Relaxed point defects in Ba4MgTa10O30 (Imm2)

Each is one defect in a periodic cell, named by the atoms that it adds and removes. Nearby atoms may have rearranged, and its site needn't be the most stable one. Unless it was free, the lattice is the bulk crystal's, which may come from another functional.

Mg in place of one O atom (Ba8Mg3O59Ta20, charge +2), loosely relaxed in r2SCAN:
90
Lattice="3.8953 -5.1102 -7.5992 3.8953 5.1102 -7.5992 11.6858 -5.1102 7.5992" pbc="T T T"
O 7.802 0.021 -12.447
O 6.034 -1.349 -10.698
O 9.491 -1.344 -10.712
O 6.034 1.318 -10.66
Ta 5.821 -3.249 -10.273
Ta 9.669 -3.226 -10.181
Ta 13.691 -3.219 -10.167
O 11.683 -2.825 -10.064
Ba 7.78 -0.019 -8.913
O 6.001 -2.513 -8.286
O 9.617 -2.517 -8.284
O 13.749 -2.539 -8.286
O 5.947 2.569 -8.239
Ba 11.701 -5.066 -7.54
O 5.66 0.008 -7.03
O 9.91 0.007 -7.009
Ta 5.846 -1.922 -6.482
O 7.794 -1.429 -6.466
Ta 5.77 1.907 -6.501
O 3.908 -2.119 -6.445
O 11.668 -2.095 -6.401
Ta 9.732 -1.921 -6.421
Ta 13.622 -1.9 -6.405
O 3.885 1.981 -6.143
O 9.464 -3.81 -5.959
O 13.839 -3.79 -5.957
O 6.123 -3.797 -5.945
O 17.31 -3.782 -5.944
O 6.229 3.704 -5.821
Mg 7.787 -0.088 -4.861
O 11.675 -5.109 -4.842
Mg 7.785 2.903 -4.554
Ta 9.787 -5.057 -4.493
Ta 13.657 -5.113 -4.515
Ta 17.518 -5.109 -4.517
Ta 5.795 -5.049 -4.493
O 6.106 -1.37 -4.483
O 9.475 -1.39 -4.473
O 13.896 -1.39 -4.482
O 9.282 1.414 -4.457
O 6.289 1.418 -4.449
O 15.582 -5.106 -4.229
O 7.789 -5.288 -4.139
O 9.979 -6.455 -3.108
O 13.449 -6.456 -3.091
O 9.874 -3.787 -3.057
O 13.432 -3.794 -3.079
O 5.705 -3.784 -3.037
Ta 13.647 -8.358 -2.67
Ta 1.944 -1.887 -2.678
Ta 5.852 -1.859 -2.655
Ta 9.738 -1.876 -2.601
Ta 13.646 -1.909 -2.607
O 3.881 1.631 -2.609
O 11.696 1.633 -2.617
O 3.906 -1.68 -2.537
O 11.677 -1.69 -2.505
O 15.595 -2.037 -2.378
O 15.581 -8.144 -2.268
O 7.781 -1.995 -2.338
O 1.809 -0.003 -1.954
O 6.011 0.023 -1.933
O 9.573 0.02 -1.934
O 13.768 -0.005 -1.949
Ba 15.586 -5.293 -1.529
Ba 7.792 -5.243 -1.48
Ba 11.694 -5.127 -1.328
O 13.477 -7.644 -0.687
O 9.802 -2.578 -0.671
O 13.583 -2.587 -0.674
O 5.732 -2.534 -0.626
Ba 3.876 -0.088 -0.133
Ba 11.699 0.002 -0.098
Ba 15.571 -10.075 0.01
O 9.487 -5.12 0.592
O 13.883 -5.121 0.567
Ta 13.634 -7.019 1.12
O 11.678 -6.565 1.114
O 11.69 -3.68 1.085
Ta 5.914 -3.211 1.116
Ta 9.755 -3.206 1.145
Ta 13.643 -3.204 1.144
O 7.799 -3.098 1.419
O 9.957 -1.337 1.657
O 13.414 -1.336 1.659
O 5.449 -1.41 1.781
Mg 11.689 -5.136 2.708
O 13.37 -6.481 3.101
O 10.092 -3.764 3.124
O 13.276 -3.766 3.125

Mg in place of one O atom (Ba8Mg3O59Ta20, charge +4), loosely relaxed in r2SCAN:
90
Lattice="3.8953 -5.1102 -7.5992 3.8953 5.1102 -7.5992 11.6858 -5.1102 7.5992" pbc="T T T"
O 7.802 -0.009 -12.457
O 9.538 -1.389 -10.765
O 6.03 -1.361 -10.72
O 6.035 1.297 -10.638
Ta 5.823 -3.263 -10.282
Ta 9.67 -3.23 -10.141
Ta 13.695 -3.212 -10.127
O 11.68 -2.892 -10.077
Ba 7.771 -0.09 -8.976
O 13.765 -2.561 -8.314
O 6.032 -2.466 -8.289
O 9.574 -2.525 -8.314
O 6.054 2.504 -8.148
Ba 11.718 -4.997 -7.563
O 5.667 0.062 -6.953
O 9.898 0.058 -6.974
O 3.925 -2.082 -6.46
O 11.654 -2.067 -6.455
Ta 5.858 -1.927 -6.467
Ta 9.728 -1.912 -6.406
Ta 13.626 -1.871 -6.384
O 7.795 -1.375 -6.427
Ta 5.587 1.915 -6.405
O 3.812 2.232 -6.255
O 6.114 -3.799 -5.97
O 9.479 -3.801 -5.991
O 13.798 -3.769 -5.971
O 17.346 -3.77 -5.95
O 6.289 3.682 -5.805
O 11.673 -5.153 -4.871
Mg 7.781 -0.238 -4.632
O 6.389 1.396 -4.586
O 9.171 1.391 -4.6
Ta 9.789 -5.053 -4.527
Ta 13.666 -5.102 -4.524
Ta 17.507 -5.109 -4.522
Ta 5.793 -5.049 -4.516
O 9.506 -1.439 -4.478
O 13.908 -1.394 -4.484
Mg 7.785 2.966 -4.453
O 6.084 -1.439 -4.444
O 15.578 -5.044 -4.224
O 7.791 -5.212 -4.147
O 9.924 -6.49 -3.168
O 13.463 -6.454 -3.114
O 9.912 -3.819 -3.061
O 13.412 -3.787 -3.093
O 5.677 -3.835 -3.012
Ta 13.657 -8.353 -2.674
O 3.891 1.624 -2.668
O 11.692 1.647 -2.664
Ta 1.936 -1.921 -2.635
Ta 5.829 -1.914 -2.606
Ta 9.768 -1.911 -2.582
Ta 13.647 -1.917 -2.596
O 3.897 -1.703 -2.507
O 11.684 -1.672 -2.526
O 15.588 -8.145 -2.265
O 7.786 -2.052 -2.338
O 15.587 -2.068 -2.28
O 1.813 -0.009 -1.952
O 6.024 0 -1.969
O 9.556 0.005 -2.003
O 13.769 0.001 -1.972
Ba 15.585 -5.327 -1.529
Ba 7.795 -5.108 -1.499
Ba 11.707 -5.18 -1.358
O 13.478 -7.613 -0.69
O 9.852 -2.594 -0.675
O 13.476 -2.588 -0.675
O 5.685 -2.602 -0.56
Ba 3.875 -0.092 -0.143
Ba 11.71 0.054 -0.113
Ba 15.551 -10.053 -0.004
O 9.446 -5.096 0.618
O 13.928 -5.09 0.622
Ta 13.644 -7.008 1.132
O 11.675 -6.558 1.101
O 11.684 -3.753 1.059
Ta 13.55 -3.188 1.127
Ta 6.087 -3.203 1.207
Ta 9.834 -3.191 1.151
O 7.867 -2.914 1.369
O 10.041 -1.331 1.65
O 13.315 -1.335 1.67
O 5.387 -1.434 1.777
Mg 11.706 -5.172 2.754
O 13.344 -6.518 3.139
O 10.111 -3.756 3.112
O 13.263 -3.767 3.111

Mg in place of one O atom (Ba8Mg3O59Ta20, charge +3, atomic moments summing to 0.5 μB), loosely relaxed in r2SCAN:
90
Lattice="3.8953 -5.1102 -7.5992 3.8953 5.1102 -7.5992 11.6858 -5.1102 7.5992" pbc="T T T"
O 7.803 0.009 -12.453
O 9.506 -1.366 -10.734
O 6.036 -1.349 -10.704
O 6.033 1.312 -10.652
Ta 5.822 -3.249 -10.282
Ta 9.668 -3.234 -10.178
Ta 13.694 -3.221 -10.159
O 11.681 -2.847 -10.066
Ba 7.776 -0.034 -8.926
O 6.02 -2.496 -8.284
O 9.591 -2.518 -8.3
O 13.757 -2.546 -8.303
O 5.939 2.551 -8.206
Ba 11.704 -5.041 -7.556
O 5.666 0.026 -6.99
O 9.906 0.023 -6.986
O 3.917 -2.106 -6.456
Ta 5.852 -1.929 -6.472
Ta 5.699 1.902 -6.456
O 11.661 -2.087 -6.438
Ta 9.727 -1.927 -6.425
Ta 13.623 -1.888 -6.408
O 7.795 -1.409 -6.437
O 3.864 2.083 -6.168
O 6.121 -3.801 -5.953
O 9.468 -3.81 -5.974
O 13.822 -3.779 -5.966
O 17.326 -3.772 -5.944
O 6.262 3.692 -5.806
O 11.675 -5.125 -4.858
Mg 7.786 -0.183 -4.731
Ta 5.794 -5.052 -4.5
Ta 9.788 -5.059 -4.507
Ta 13.661 -5.105 -4.521
Ta 17.516 -5.103 -4.518
O 6.089 -1.409 -4.459
O 9.497 -1.418 -4.476
O 13.893 -1.388 -4.491
O 6.337 1.398 -4.494
O 9.229 1.397 -4.507
Mg 7.785 2.932 -4.509
O 15.581 -5.082 -4.232
O 7.79 -5.254 -4.135
O 9.959 -6.473 -3.137
O 13.455 -6.453 -3.103
O 9.891 -3.804 -3.055
O 13.425 -3.789 -3.088
O 5.694 -3.81 -3.021
Ta 13.654 -8.353 -2.675
Ta 1.937 -1.896 -2.658
Ta 5.841 -1.888 -2.622
Ta 9.752 -1.894 -2.599
Ta 13.645 -1.906 -2.616
O 3.885 1.627 -2.641
O 11.695 1.643 -2.643
O 3.9 -1.7 -2.504
O 11.681 -1.684 -2.506
O 15.584 -2.044 -2.355
O 15.585 -8.138 -2.265
O 7.788 -2.003 -2.35
O 1.809 -0.001 -1.958
O 9.573 0.014 -1.962
O 13.768 0.001 -1.965
O 6.012 0.014 -1.947
Ba 15.59 -5.293 -1.532
Ba 7.789 -5.206 -1.484
Ba 11.699 -5.153 -1.346
O 13.475 -7.63 -0.688
O 9.822 -2.587 -0.672
O 13.547 -2.588 -0.675
O 5.746 -2.562 -0.6
Ba 3.876 -0.095 -0.135
Ba 11.709 0.033 -0.108
Ba 15.56 -10.052 -0.001
O 9.468 -5.108 0.602
O 13.905 -5.105 0.589
Ta 13.639 -7.009 1.125
O 11.676 -6.557 1.108
O 11.689 -3.706 1.073
Ta 9.788 -3.196 1.141
Ta 13.603 -3.19 1.131
Ta 5.983 -3.218 1.161
O 7.819 -3.013 1.4
O 9.99 -1.333 1.649
O 13.377 -1.332 1.66
O 5.416 -1.422 1.787
Mg 11.694 -5.151 2.727
O 13.364 -6.493 3.115
O 10.104 -3.757 3.117
O 13.266 -3.761 3.117

Mg in place of one Ta atom (Ba8Mg3O60Ta19, charge -3), loosely relaxed in r2SCAN:
90
Lattice="3.8953 -5.1102 -7.5992 3.8953 5.1102 -7.5992 11.6858 -5.1102 7.5992" pbc="T T T"
O 7.775 0.045 -12.404
O 6.054 -1.356 -10.732
O 9.571 -1.337 -10.661
O 6.017 1.301 -10.627
Ta 9.751 -3.205 -10.271
Ta 5.895 -3.232 -10.168
Ta 13.618 -3.238 -10.223
O 11.692 -3.044 -9.882
Ba 7.759 -0.086 -8.901
O 5.951 -2.603 -8.39
O 9.591 -2.525 -8.282
O 13.791 -2.535 -8.254
O 6.022 2.635 -8.255
Ba 11.663 -5.13 -7.531
Ba 3.959 -4.687 -7.521
O 5.6 0.094 -7.1
O 10.055 0.017 -7.006
O 3.826 -2.112 -6.466
Ta 9.676 -1.915 -6.471
O 7.862 -1.376 -6.499
O 7.808 1.457 -6.491
Ta 5.815 1.875 -6.487
O 11.693 -2.098 -6.369
Mg 5.867 -1.869 -6.421
Ta 13.614 -1.91 -6.43
O 3.88 2.123 -6.297
O 6.09 -3.804 -5.954
O 9.52 -3.793 -5.938
O 13.883 -3.788 -5.921
O 17.231 -3.78 -5.931
O 6.097 3.768 -5.878
Mg 7.752 -0.033 -4.947
O 11.693 -5.103 -4.803
Ta 5.862 -5.031 -4.582
Ta 9.736 -5.112 -4.495
Ta 13.656 -5.107 -4.484
Ta 17.529 -5.105 -4.51
O 6.168 1.371 -4.489
O 9.469 -1.391 -4.446
O 13.907 -1.392 -4.447
O 6.226 -1.315 -4.402
O 9.418 1.347 -4.446
O 7.814 -5.086 -4.182
O 15.573 -5.119 -4.145
O 13.406 -6.464 -3.074
O 9.938 -6.449 -3.053
O 5.679 -3.784 -3.025
O 9.94 -3.791 -3.031
O 13.42 -3.792 -3.046
Ta 5.871 -1.859 -2.677
O 3.924 1.613 -2.651
Ta 13.609 -8.366 -2.641
Ta 1.958 -1.913 -2.604
Ta 9.744 -1.886 -2.625
Ta 13.663 -1.912 -2.572
O 3.902 -1.67 -2.594
O 11.666 1.614 -2.586
O 11.686 -1.645 -2.544
O 15.547 -8.159 -2.372
O 15.584 -2.076 -2.334
O 7.813 -2.084 -2.246
O 1.789 -0.02 -1.97
O 5.987 0.008 -1.894
O 9.589 -0.004 -1.899
O 13.787 -0.002 -1.909
Ba 7.762 -5.126 -1.543
Ba 15.636 -5.51 -1.44
Ba 11.699 -5.103 -1.28
O 13.463 -7.647 -0.681
O 13.452 -2.576 -0.653
O 5.717 -2.558 -0.625
O 9.897 -2.571 -0.648
Ba 3.863 -0.019 -0.099
Ba 11.698 -0.026 -0.11
O 9.444 -5.097 0.581
O 13.865 -5.091 0.568
O 11.653 -6.49 1.128
O 11.664 -3.668 1.112
Ta 5.845 -3.209 1.137
Ta 13.673 -7.007 1.182
Ta 9.731 -3.202 1.151
Ta 13.654 -3.195 1.197
O 7.796 -2.959 1.269
O 5.605 -1.332 1.704
O 9.989 -1.327 1.686
O 13.356 -1.315 1.67
Mg 11.694 -5.11 2.71
O 13.347 -6.503 3.129
O 10.005 -3.774 3.123
O 13.305 -3.759 3.092

Mg in place of one Ta atom (Ba8Mg3O60Ta19, charge -2, atomic moments summing to 0.8 μB), loosely relaxed in r2SCAN:
90
Lattice="3.8953 -5.1102 -7.5992 3.8953 5.1102 -7.5992 11.6858 -5.1102 7.5992" pbc="T T T"
O 7.779 0.043 -12.402
O 6.066 -1.367 -10.727
O 9.559 -1.33 -10.66
O 6.009 1.291 -10.627
Ta 5.879 -3.272 -10.295
Ta 9.772 -3.179 -10.239
Ta 13.623 -3.238 -10.231
O 11.695 -3.031 -9.901
Ba 7.797 -0.01 -8.904
O 5.811 -2.593 -8.368
O 9.642 -2.518 -8.277
O 13.789 -2.532 -8.274
O 6.003 2.621 -8.255
Ba 3.959 -4.85 -7.52
O 5.594 0.091 -7.075
O 10.038 0.012 -6.99
Ta 9.679 -1.917 -6.463
Ta 13.611 -1.916 -6.452
O 7.835 -1.427 -6.542
O 7.801 1.458 -6.471
Ta 5.813 1.87 -6.464
O 3.829 -2.13 -6.446
O 11.696 -2.095 -6.363
Mg 5.825 -1.855 -6.348
O 3.873 2.14 -6.332
O 6.097 -3.805 -5.973
O 9.527 -3.8 -5.944
O 13.878 -3.789 -5.93
O 17.241 -3.8 -5.946
O 6.087 3.773 -5.881
Mg 7.736 -0.046 -4.955
O 11.697 -5.103 -4.798
Ta 5.876 -5.018 -4.588
Ta 9.741 -5.108 -4.494
Ta 13.658 -5.103 -4.49
Ta 17.537 -5.113 -4.52
O 13.912 -1.379 -4.467
O 6.122 1.375 -4.47
O 9.437 -1.392 -4.449
O 6.216 -1.313 -4.396
O 9.423 1.348 -4.449
O 7.816 -5.084 -4.178
O 15.581 -5.116 -4.157
O 9.941 -6.452 -3.058
O 13.431 -6.452 -3.065
O 5.682 -3.773 -3.033
O 9.937 -3.784 -3.03
O 13.436 -3.783 -3.047
Ta 5.872 -1.853 -2.666
Ta 13.602 -8.346 -2.607
Ta 1.955 -1.92 -2.602
Ta 9.742 -1.882 -2.623
Ta 13.653 -1.892 -2.62
O 3.896 -1.679 -2.577
O 11.688 1.624 -2.597
O 11.687 -1.637 -2.548
O 3.89 1.671 -2.488
O 15.612 -8.113 -2.296
O 15.577 -2.074 -2.325
O 7.81 -2.072 -2.242
O 1.791 -0.016 -1.988
O 5.98 0.015 -1.899
O 9.593 0.004 -1.907
O 13.805 0.003 -1.916
Ba 15.62 -5.358 -1.461
Ba 7.759 -5.1 -1.524
Ba 11.691 -5.128 -1.29
O 13.464 -7.658 -0.69
O 13.465 -2.57 -0.676
O 5.716 -2.57 -0.62
O 9.885 -2.566 -0.639
Ba 3.882 -0.081 -0.096
Ba 11.685 -0.021 -0.114
Ba 7.774 -0.047 0.068
O 9.455 -5.094 0.586
O 13.868 -5.099 0.561
O 11.654 -6.513 1.106
O 11.675 -3.673 1.106
Ta 5.85 -3.212 1.15
Ta 13.647 -3.197 1.123
Ta 13.687 -7.028 1.18
Ta 9.734 -3.201 1.161
O 7.801 -2.971 1.29
O 5.612 -1.335 1.709
O 9.994 -1.326 1.689
O 13.358 -1.333 1.669
Mg 11.687 -5.135 2.678
O 13.347 -6.517 3.123
O 13.323 -3.788 3.075
O 10.07 -3.743 3.151

Ta in place of one O atom (Ba8Mg2O59Ta21, charge +1), loosely relaxed in r2SCAN:
90
Lattice="3.8953 -5.1102 -7.5992 3.8953 5.1102 -7.5992 11.6858 -5.1102 7.5992" pbc="T T T"
O 7.799 0.075 -12.441
O 6.37 1.487 -10.927
O 6.009 -1.255 -10.633
O 9.551 -1.289 -10.524
Ta 9.732 -3.274 -10.246
Ta 13.648 -3.257 -10.191
Ta 5.843 -3.185 -10.205
O 7.781 -3.377 -10.137
O 11.669 -3.06 -9.938
Ba 7.779 -0.008 -8.878
O 6.055 2.474 -8.355
O 5.908 -2.54 -8.27
O 13.657 -2.513 -8.251
O 9.65 -2.549 -8.211
Ba 7.777 -5 -7.687
Ba 11.691 -4.844 -7.532
Ba 3.894 4.999 -7.543
O 5.534 0.024 -7.012
O 10.007 -0.011 -6.933
Ta 5.852 1.923 -6.516
Ta 5.831 -1.856 -6.43
Ta 9.735 -1.911 -6.404
Ta 13.617 -1.911 -6.386
O 7.776 -1.438 -6.448
O 7.783 1.427 -6.449
O 3.899 2.144 -6.426
O 3.809 -2.061 -6.283
O 11.674 -2.138 -6.28
O 17.235 -3.802 -5.99
O 6.018 3.807 -6.016
O 9.459 -3.787 -5.878
O 13.892 -3.795 -5.936
O 5.961 -3.757 -5.847
Mg 7.792 0.025 -4.869
O 11.705 -5.122 -4.846
Ta 9.789 -5.122 -4.488
Ta 13.644 -5.118 -4.498
Ta 17.473 -5.131 -4.538
O 13.959 -1.398 -4.451
O 6.097 1.375 -4.477
Ta 5.978 -5.236 -4.428
O 6.059 -1.439 -4.437
O 9.417 -1.366 -4.437
O 9.445 1.356 -4.444
Ta 4.468 -3.035 -4.266
O 7.822 -5.048 -4.072
O 15.596 -5.014 -4.116
O 9.942 -6.469 -3.071
O 13.427 -6.463 -3.1
O 10.03 -3.796 -3.07
O 13.426 -3.795 -3.045
Ta 1.922 -1.814 -2.656
O 3.915 -1.612 -2.749
Ta 13.635 -8.368 -2.636
Ta 9.772 -1.92 -2.624
Ta 13.641 -1.919 -2.597
O 11.708 -1.639 -2.569
O 11.673 1.637 -2.495
O 15.569 -8.131 -2.361
Ta 5.968 -1.945 -2.44
O 7.847 -2.265 -2.32
O 15.606 -2.112 -2.286
O 1.827 0.016 -1.935
O 5.934 0.018 -1.868
O 9.556 -0.03 -1.923
O 13.807 -0.007 -1.936
Ba 15.516 -5.365 -1.464
Ba 7.838 -5.426 -1.402
Ba 11.69 -5.102 -1.301
O 13.524 -7.576 -0.701
O 5.67 -2.707 -0.656
O 9.924 -2.589 -0.654
O 13.469 -2.551 -0.648
Ba 11.683 -0.098 -0.14
O 13.862 -5.1 0.601
O 9.446 -5.11 0.656
Ta 13.558 -7.041 1.138
O 11.64 -6.528 1.065
O 11.68 -3.677 1.141
Ta 5.873 -3.21 1.226
Ta 9.736 -3.194 1.152
Ta 13.661 -3.236 1.162
O 7.786 -2.959 1.262
O 5.56 -1.327 1.67
O 10.039 -1.339 1.706
O 13.401 -1.329 1.683
Mg 11.662 -5.071 2.718
O 13.236 -6.435 3.113
O 10.007 -3.764 3.132
O 13.376 -3.696 3.134

Ta in place of one O atom (Ba8Mg2O59Ta21, charge +3), loosely relaxed in r2SCAN:
90
Lattice="3.8953 -5.1102 -7.5992 3.8953 5.1102 -7.5992 11.6858 -5.1102 7.5992" pbc="T T T"
O 7.792 0.078 -12.404
O 6.012 -1.347 -10.705
O 9.41 -1.344 -10.688
O 6.022 1.321 -10.649
Ta 5.798 -3.251 -10.279
Ta 9.652 -3.223 -10.173
Ta 13.71 -3.186 -10.168
O 11.686 -2.826 -10.215
Ba 7.745 -0.098 -8.965
O 6.085 -2.554 -8.284
O 9.604 -2.57 -8.297
O 13.731 -2.509 -8.301
O 5.98 2.521 -8.24
O 5.712 -0.02 -7.064
O 9.827 -0.007 -7.092
O 3.906 -2.123 -6.533
Ta 5.834 -1.967 -6.478
O 11.672 -2.038 -6.459
Ta 5.736 1.829 -6.521
Ta 9.749 -1.962 -6.401
Ta 13.626 -1.893 -6.422
O 7.795 -1.502 -6.321
O 3.891 2.165 -6.129
O 13.845 -3.754 -5.959
O 6.128 -3.821 -5.918
O 9.451 -3.809 -5.924
O 17.315 -3.757 -5.947
O 6.178 3.721 -5.811
O 11.68 -5.051 -4.84
Ta 7.807 2.715 -4.841
Ta 5.763 -5.066 -4.465
Ta 9.8 -5.077 -4.46
Ta 13.645 -5.096 -4.522
Ta 17.486 -5.097 -4.515
O 5.889 -1.43 -4.504
O 9.686 -1.409 -4.487
O 13.893 -1.375 -4.477
Mg 7.782 -0.528 -4.498
O 6.315 1.278 -4.473
O 9.333 1.308 -4.474
O 7.797 -5.425 -4.152
O 15.575 -5.062 -4.223
O 13.456 -6.439 -3.109
O 13.444 -3.769 -3.081
O 10.099 -6.406 -3.049
O 5.781 -3.803 -2.996
O 9.809 -3.771 -3.039
Ta 13.647 -8.337 -2.656
Ta 1.924 -1.894 -2.672
O 7.784 -1.727 -2.682
O 3.872 1.624 -2.661
Ta 5.785 -1.869 -2.631
Ta 9.786 -1.86 -2.565
Ta 13.668 -1.891 -2.617
O 11.71 1.634 -2.634
O 3.884 -1.695 -2.475
O 11.696 -1.726 -2.394
O 15.595 -2.042 -2.335
O 15.582 -8.122 -2.238
O 1.794 -0.003 -1.965
O 13.78 0.009 -1.956
O 5.97 0.032 -1.925
O 9.611 0.057 -1.919
Ba 7.806 -5.275 -1.48
Ba 15.56 -5.272 -1.528
Ba 11.728 -5.067 -1.309
O 13.433 -7.599 -0.7
O 13.63 -2.593 -0.66
O 5.911 -2.529 -0.66
O 9.576 -2.533 -0.673
Ba 3.85 0.029 -0.171
Ba 11.712 0.046 -0.097
Ba 15.561 -10.168 0.022
Ba 7.794 -0.199 0.047
O 9.473 -5.073 0.612
O 13.906 -5.085 0.625
O 11.669 -3.573 1.024
Ta 13.633 -7.009 1.113
O 11.673 -6.513 1.104
Ta 5.982 -3.293 1.091
Ta 9.735 -3.191 1.185
Ta 13.661 -3.172 1.151
O 7.801 -2.961 1.542
O 9.979 -1.296 1.64
O 13.401 -1.295 1.652
O 5.502 -1.383 1.752
Mg 11.687 -5.114 2.688
O 13.367 -6.494 3.105
O 13.239 -3.754 3.112
O 10.106 -3.739 3.12

Ta in place of one O atom (Ba8Mg2O59Ta21, charge +5), loosely relaxed in r2SCAN:
90
Lattice="3.8953 -5.1102 -7.5992 3.8953 5.1102 -7.5992 11.6858 -5.1102 7.5992" pbc="T T T"
O 7.807 0.002 -12.372
O 9.659 -1.411 -10.809
O 5.967 -1.345 -10.708
O 6.044 1.313 -10.625
Ta 5.775 -3.255 -10.283
O 11.687 -2.916 -10.161
Ta 9.607 -3.251 -10.091
Ta 13.767 -3.243 -10.087
Ba 7.766 -0.165 -8.983
O 6.116 -2.501 -8.305
O 9.552 -2.488 -8.322
O 13.799 -2.456 -8.344
O 5.919 2.604 -8.189
O 5.768 0.03 -7.056
O 9.818 0.027 -7.049
O 3.92 -2.033 -6.585
Ta 5.843 -1.953 -6.505
O 11.667 -2.016 -6.535
Ta 5.723 1.852 -6.488
Ta 9.75 -1.923 -6.37
Ta 13.624 -1.89 -6.372
O 7.8 -1.489 -6.294
O 3.9 2.148 -6.149
O 6.067 -3.83 -5.978
O 9.502 -3.828 -6.008
O 13.773 -3.771 -6.001
O 17.405 -3.77 -5.965
O 6.297 3.682 -5.754
O 11.672 -5.109 -4.813
Ta 7.793 2.875 -4.564
Ta 13.673 -5.106 -4.523
Ta 17.492 -5.101 -4.508
Ta 5.755 -4.99 -4.472
Ta 9.828 -4.993 -4.494
O 5.877 -1.423 -4.501
O 9.715 -1.437 -4.479
O 13.849 -1.391 -4.482
Mg 7.789 -0.434 -4.49
O 6.362 1.369 -4.483
O 9.217 1.361 -4.499
O 15.579 -4.986 -4.262
O 7.794 -5.266 -4.207
O 9.81 -6.534 -3.255
O 13.506 -6.447 -3.125
O 13.418 -3.786 -3.072
O 5.77 -3.815 -2.961
O 9.831 -3.823 -2.994
Ta 13.69 -8.351 -2.661
Ta 1.93 -1.901 -2.69
O 7.789 -1.693 -2.7
O 3.865 1.678 -2.708
Ta 5.783 -1.862 -2.647
Ta 13.647 -1.92 -2.598
Ta 9.781 -1.892 -2.533
O 3.89 -1.713 -2.459
O 15.592 -2.025 -2.386
O 11.682 -1.743 -2.37
O 15.583 -8.13 -2.207
O 1.811 0.004 -1.986
O 13.759 0.01 -1.977
O 5.941 0.02 -1.904
O 9.649 0.028 -1.893
Ba 7.807 -5.302 -1.468
Ba 15.568 -5.241 -1.525
Ba 11.718 -5.195 -1.325
O 13.393 -7.591 -0.718
O 9.532 -2.537 -0.671
O 5.914 -2.504 -0.618
O 13.677 -2.533 -0.649
Ba 3.825 -0.062 -0.137
Ba 11.749 0.008 -0.053
Ba 7.811 -0.202 0.043
Ba 15.555 -0.106 -0.002
O 9.48 -5.076 0.617
O 13.874 -5.075 0.598
O 11.667 -3.543 0.962
Ta 13.649 -7.028 1.095
O 11.669 -6.538 1.13
Ta 5.984 -3.261 1.12
Ta 13.63 -3.195 1.148
Ta 9.753 -3.212 1.184
O 7.78 -2.969 1.526
O 9.971 -1.314 1.65
O 13.403 -1.317 1.686
O 5.377 -1.429 1.806
Mg 11.701 -5.166 2.726
O 13.394 -6.502 3.091
O 10.141 -3.753 3.109
O 13.212 -3.757 3.102
O 7.824 -3.431 4.897

Ta in place of one O atom (Ba8Mg2O59Ta21, charge +7), loosely relaxed in r2SCAN:
90
Lattice="3.8953 -5.1102 -7.5992 3.8953 5.1102 -7.5992 11.6858 -5.1102 7.5992" pbc="T T T"
O 8.024 0.456 -11.76
O 5.995 1.408 -10.724
O 5.958 -1.335 -10.619
O 9.714 -1.264 -10.64
Ta 13.686 -3.198 -10.131
Ta 9.734 -3.138 -10.101
O 11.667 -3.201 -9.804
Ba 7.808 -0.055 -8.901
O 6.202 -2.565 -8.288
O 9.408 -2.514 -8.282
O 13.935 -2.502 -8.272
O 5.587 2.463 -8.242
Ba 15.576 -5.055 -7.635
Ba 7.773 -5.045 -7.593
Ba 11.76 -4.983 -7.501
O 5.699 -0.123 -7.066
O 9.84 -0.03 -6.981
O 11.684 -2.083 -6.695
O 7.773 1.67 -6.708
Ta 5.976 -2.022 -6.544
Ta 9.798 -1.899 -6.366
Ta 13.578 -1.894 -6.424
O 3.956 -1.966 -6.258
Ta 5.816 1.631 -6.243
O 5.794 -3.964 -6.108
O 3.912 1.788 -6.131
O 9.603 -3.792 -5.959
O 7.75 -1.524 -6.048
O 13.765 -3.76 -5.911
O 5.974 3.619 -5.927
O 17.861 -3.706 -5.736
Ta 5.953 -5.297 -4.662
O 11.65 -5.133 -4.61
Ta 17.419 -5.209 -4.45
Ta 9.713 -5.112 -4.511
Ta 13.566 -5.118 -4.492
O 9.871 -1.389 -4.487
O 13.544 -1.346 -4.516
Mg 7.996 -0.139 -4.477
O 9.382 1.356 -4.466
O 15.612 -5.067 -4.426
Ta 3.698 -2.731 -4.413
O 6.267 1.125 -4.418
O 7.703 -4.83 -4.283
O 5.601 -2.152 -4.333
O 9.653 -6.431 -3.095
O 9.794 -3.774 -3.061
O 13.592 -3.757 -3.074
O 13.666 -6.399 -3.014
O 7.781 -1.504 -2.886
O 3.924 1.734 -2.8
O 11.704 -8.332 -2.717
Ta 13.661 -8.337 -2.693
Ta 13.542 -1.852 -2.68
O 15.546 -1.673 -2.705
Ta 1.976 1.81 -2.729
Ta 9.806 -1.893 -2.592
O 3.921 -2.045 -2.525
Ta 5.953 -1.726 -2.407
O 15.622 -8.335 -2.255
Ta 1.775 -1.879 -2.34
O 11.675 -1.898 -2.215
O 13.595 0.023 -1.991
O 2.012 -0.015 -1.882
O 9.762 0.022 -1.934
O 5.808 0.007 -1.758
Ba 15.571 -5.035 -1.502
Ba 7.83 -5.172 -1.387
Ba 11.643 -5.101 -1.429
O 6.064 -2.854 -0.944
O 9.436 -2.557 -0.727
O 13.888 -2.548 -0.689
O 13.414 -7.743 -0.602
Ba 15.488 0.001 -0.093
O 13.803 -5.132 0.48
O 9.636 -5.1 0.594
O 11.708 -3.42 0.947
Ta 13.541 -6.93 1.059
Ta 9.651 -3.156 1.112
Ta 13.676 -3.188 1.084
Ta 5.802 -3.262 1.312
O 7.745 -3.151 1.353
O 11.719 -6.589 1.451
O 5.641 -1.332 1.611
O 9.875 -1.293 1.642
O 13.723 -1.29 1.673
Mg 11.571 -4.976 2.745
O 13.244 -3.81 3.087
O 10.065 -3.695 3.083
O 13.893 -6.585 3.179
